Relaxed structures: Pmn21 Te2SO7(010) on P-3m1 CaCd2Sb2(10-11)

2 cells of Te2SO7(010) on 2 of CaCd2Sb2(10-11), with [001] along [1-210]; the film is strained by +1.5% and −2.7% in the plane and +1.5% along its normal. The learned potential PET-MAD placed the film on the substrate, for up to three pairs of terminations. DFT then relaxed up to 6 Å on each side of the interface, with the rest of the substrate held and the rest of the film rigid, and the same atoms of each slab alone.

The interface (14 Ca, 28 Cd, 84 O, 12 S, 28 Sb and 24 Te atoms), relaxed in r2SCAN+rVV10:
190
Lattice="4.6658 0 0 0 17.1776 0 0 0 60.48" pbc="T T F"
Cd 4.663 2.027 6.52
Cd 2.331 10.616 6.52
Sb 2.329 3.577 6.633
Sb 4.662 12.165 6.633
Ca 4.661 5.715 7.206
Sb 2.327 7.912 7.245
Ca 2.328 14.303 7.206
Sb 4.66 16.501 7.245
Cd 2.328 0.673 8.246
Cd 4.661 9.262 8.246
Cd 2.335 3.91 9.485
Cd 0.003 12.499 9.485
Sb 0 5.421 10.328
Sb 2.333 14.009 10.328
Ca 2.332 7.671 10.6
Ca 4.665 16.26 10.6
Sb 2.333 1.3 10.991
Sb 0 9.889 10.991
Cd 0 2.829 11.702
Cd 2.333 11.418 11.702
Cd 0 5.829 13.155
Cd 2.333 14.418 13.155
Sb 2.333 7.358 13.867
Sb 0 15.947 13.867
Ca 2.333 0.985 14.212
Ca 0 9.574 14.212
Sb 0 3.201 14.556
Sb 2.333 11.79 14.556
Cd 2.333 4.73 15.268
Cd 0 13.319 15.268
Cd 2.333 7.73 16.721
Cd 0 16.319 16.721
Sb 2.333 0.67 17.432
Sb 0 9.259 17.432
Ca 0 2.886 17.777
Ca 2.333 11.475 17.777
Sb 2.333 5.102 18.122
Sb 0 13.691 18.122
Cd 0 6.631 18.833
Cd 2.333 15.219 18.833
Cd 2.333 1.042 20.287
Cd 0 9.631 20.287
Sb 0 2.571 20.998
Sb 2.333 11.16 20.998
Ca 2.333 4.787 21.343
Ca 0 13.376 21.343
Sb 0 7.003 21.688
Sb 2.333 15.592 21.688
Cd 2.333 8.532 22.399
Cd 0 17.12 22.399
Cd 0 2.943 23.852
Cd 2.333 11.532 23.852
Sb 2.341 4.46 24.487
Sb 4.649 13.05 24.504
Ca 0.016 6.689 24.946
Ca 2.292 15.3 24.952
Sb 2.35 8.95 25.244
Sb 4.62 0.358 25.276
Cd 2.282 1.873 26.063
Cd 0.022 10.471 26.071
Cd 2.349 5.018 27.264
Cd 4.581 13.612 27.285
Sb 0.053 6.392 28.197
Sb 2.211 15.001 28.201
Ca 2.398 8.583 28.453
Ca 4.488 17.157 28.658
Sb 2.22 2.234 28.909
Sb 0.034 10.815 28.934
Cd 4.563 3.746 29.016
Cd 2.354 12.334 28.984
O 3.045 8.163 30.644
O 3.754 16.792 30.904
S 2.606 8.154 32.014
S 2.944 16.756 32.097
O 2.078 0.786 32.209
O 1.777 6.923 32.246
O 2.107 15.529 32.181
O 1.773 9.382 32.257
O 3.721 8.151 32.991
O 3.856 16.749 33.311
Te 0.777 1.309 34.027
Te 0.776 15.016 34.023
Te 0.664 6.384 34.052
Te 0.658 9.907 34.055
O 1.185 8.151 34.634
O 2.407 14.257 34.647
O 1.372 16.741 34.641
O 2.417 2.041 34.656
O 2.34 5.734 34.681
O 2.323 10.584 34.685
O 0.08 1.472 35.893
O 0.07 14.837 35.88
O 3.602 3.872 36.032
O 0.02 6.263 35.951
O 0.004 10.03 35.953
O 3.603 12.434 36.033
Te 3.07 2.102 36.549
Te 3.063 14.202 36.54
Te 3.019 5.623 36.582
Te 3.011 10.683 36.584
O 1.448 3.861 37.649
O 3.221 8.156 37.648
O 1.448 12.449 37.649
O 3.229 16.744 37.65
O 4.208 2.631 38.465
O 4.203 5.085 38.464
O 4.208 11.22 38.465
O 4.203 13.674 38.464
S 0.37 3.86 38.646
S 0.37 12.449 38.646
S 2.705 8.157 39.022
S 2.705 16.746 39.022
O 1.871 0.791 39.202
O 1.872 6.932 39.2
O 1.871 9.38 39.202
O 1.872 15.521 39.2
O 0.888 3.861 40.016
O 3.783 8.157 40.02
O 0.888 12.45 40.016
O 3.783 16.746 40.02
Te 0.726 1.346 41.094
Te 0.725 6.377 41.087
Te 0.726 9.934 41.094
Te 0.725 14.965 41.087
O 1.23 8.154 41.633
O 1.23 16.743 41.633
O 2.409 1.95 41.718
O 2.407 5.763 41.711
O 2.409 10.539 41.718
O 2.407 14.352 41.711
O 0.083 1.47 42.992
O 0.07 6.247 42.981
O 0.083 10.059 42.992
O 0.07 14.836 42.981
O 3.563 3.861 43.072
O 3.563 12.45 43.072
Te 3.064 2.082 43.613
Te 3.053 5.64 43.607
Te 3.064 10.671 43.613
Te 3.053 14.228 43.607
O 1.448 3.861 44.683
O 3.225 8.156 44.685
O 1.448 12.449 44.683
O 3.225 16.745 44.685
O 4.208 2.631 45.498
O 4.203 5.085 45.498
O 4.208 11.22 45.498
O 4.203 13.674 45.498
S 0.37 3.86 45.679
S 0.37 12.449 45.679
S 2.705 8.157 46.055
S 2.705 16.746 46.055
O 1.871 0.791 46.236
O 1.872 6.932 46.234
O 1.871 9.38 46.236
O 1.872 15.521 46.234
O 0.888 3.861 47.05
O 0.888 12.45 47.05
O 3.783 8.157 47.053
O 3.783 16.746 47.053
Te 0.726 1.334 48.15
Te 0.708 6.395 48.145
Te 0.726 9.922 48.15
Te 0.708 14.984 48.145
O 1.306 8.154 48.674
O 1.306 16.743 48.674
O 2.386 1.987 48.793
O 2.357 5.718 48.794
O 2.386 10.576 48.793
O 2.357 14.306 48.794
O 0.045 1.404 50.048
O 0.013 6.344 50.037
O 0.045 9.993 50.048
O 0.013 14.933 50.037
O 3.634 3.866 50.064
O 3.634 12.455 50.064
Te 3.069 2.135 50.697
Te 3.048 5.591 50.692
Te 3.069 10.723 50.697
Te 3.048 14.18 50.692
O 1.473 3.864 51.513
O 1.473 12.452 51.513
O 4.28 5.095 52.447
O 4.28 13.684 52.447
O 4.273 2.648 52.453
O 4.273 11.237 52.453
S 0.473 3.87 52.654
S 0.473 12.459 52.654
O 1.082 3.87 53.933
O 1.082 12.458 53.933

The strained slab of Pmn21 Te2SO7(010) alone (84 O, 12 S and 24 Te atoms), relaxed in r2SCAN+rVV10:
120
Lattice="4.6658 0 0 0 17.1776 0 0 0 38.4" pbc="T T F"
O 3.449 8.15 7.684
O 3.445 16.738 7.679
S 2.791 8.15 8.938
S 2.789 16.738 8.934
O 1.924 0.779 9.126
O 1.925 6.931 9.127
O 1.925 9.369 9.128
O 1.923 15.519 9.123
O 3.768 8.148 10.112
O 3.767 16.738 10.108
Te 0.686 1.277 10.879
Te 0.685 6.429 10.879
Te 0.684 9.867 10.881
Te 0.685 15.018 10.877
O 2.314 2.022 11.528
O 2.312 5.682 11.528
O 1.256 8.148 11.514
O 2.312 10.611 11.53
O 2.312 14.271 11.527
O 1.259 16.735 11.509
O 4.657 1.432 12.758
O 4.66 6.272 12.76
O 4.655 10.02 12.76
O 4.658 14.86 12.757
O 3.581 3.852 12.879
O 3.58 12.44 12.879
Te 3.006 2.093 13.411
Te 3.007 5.612 13.409
Te 3.005 10.681 13.412
Te 3.006 14.2 13.408
O 1.42 3.852 14.498
O 3.197 8.148 14.499
O 1.42 12.44 14.498
O 3.197 16.738 14.499
O 4.18 2.622 15.314
O 4.175 5.076 15.313
O 4.18 11.21 15.314
O 4.175 13.665 15.313
S 0.342 3.851 15.495
S 0.342 12.44 15.495
S 2.678 8.148 15.87
S 2.678 16.737 15.87
O 1.844 6.923 16.049
O 1.844 15.512 16.049
O 1.843 0.782 16.052
O 1.843 9.371 16.052
O 0.86 3.852 16.865
O 3.755 8.148 16.869
O 0.86 12.441 16.865
O 3.755 16.737 16.869
Te 0.699 1.337 17.943
Te 0.698 6.367 17.936
Te 0.699 9.925 17.943
Te 0.698 14.956 17.936
O 1.202 8.145 18.482
O 1.202 16.734 18.482
O 2.382 1.941 18.567
O 2.379 5.754 18.56
O 2.382 10.53 18.567
O 2.379 14.343 18.56
O 0.055 1.461 19.841
O 0.042 6.238 19.831
O 0.055 10.05 19.841
O 0.042 14.827 19.831
O 3.535 3.852 19.921
O 3.535 12.441 19.921
Te 3.036 2.073 20.462
Te 3.025 5.63 20.456
Te 3.036 10.662 20.462
Te 3.025 14.219 20.456
O 1.42 3.852 21.532
O 3.197 8.147 21.534
O 1.42 12.44 21.532
O 3.197 16.736 21.534
O 4.18 2.622 22.347
O 4.175 5.076 22.347
O 4.18 11.21 22.347
O 4.175 13.665 22.347
S 0.342 3.851 22.528
S 0.342 12.44 22.528
S 2.678 8.148 22.904
S 2.678 16.737 22.904
O 1.843 0.782 23.085
O 1.844 6.923 23.083
O 1.843 9.371 23.085
O 1.844 15.512 23.083
O 0.86 3.852 23.899
O 3.755 8.148 23.902
O 0.86 12.441 23.899
O 3.755 16.737 23.902
Te 0.698 1.325 24.999
Te 0.68 6.386 24.994
Te 0.698 9.913 24.999
Te 0.68 14.975 24.994
O 1.278 8.145 25.523
O 1.278 16.734 25.523
O 2.359 1.978 25.642
O 2.33 5.708 25.643
O 2.359 10.567 25.642
O 2.33 14.297 25.643
O 0.018 1.395 26.897
O 3.606 3.857 26.913
O 4.652 6.335 26.886
O 0.018 9.983 26.897
O 3.606 12.446 26.913
O 4.652 14.924 26.886
Te 3.041 2.125 27.546
Te 3.021 5.582 27.541
Te 3.041 10.714 27.546
Te 3.021 14.171 27.541
O 1.445 3.854 28.362
O 1.445 12.443 28.362
O 4.246 2.639 29.301
O 4.253 5.086 29.296
O 4.246 11.228 29.301
O 4.253 13.674 29.296
S 0.446 3.861 29.503
S 0.446 12.45 29.503
O 1.054 3.86 30.782
O 1.054 12.449 30.782
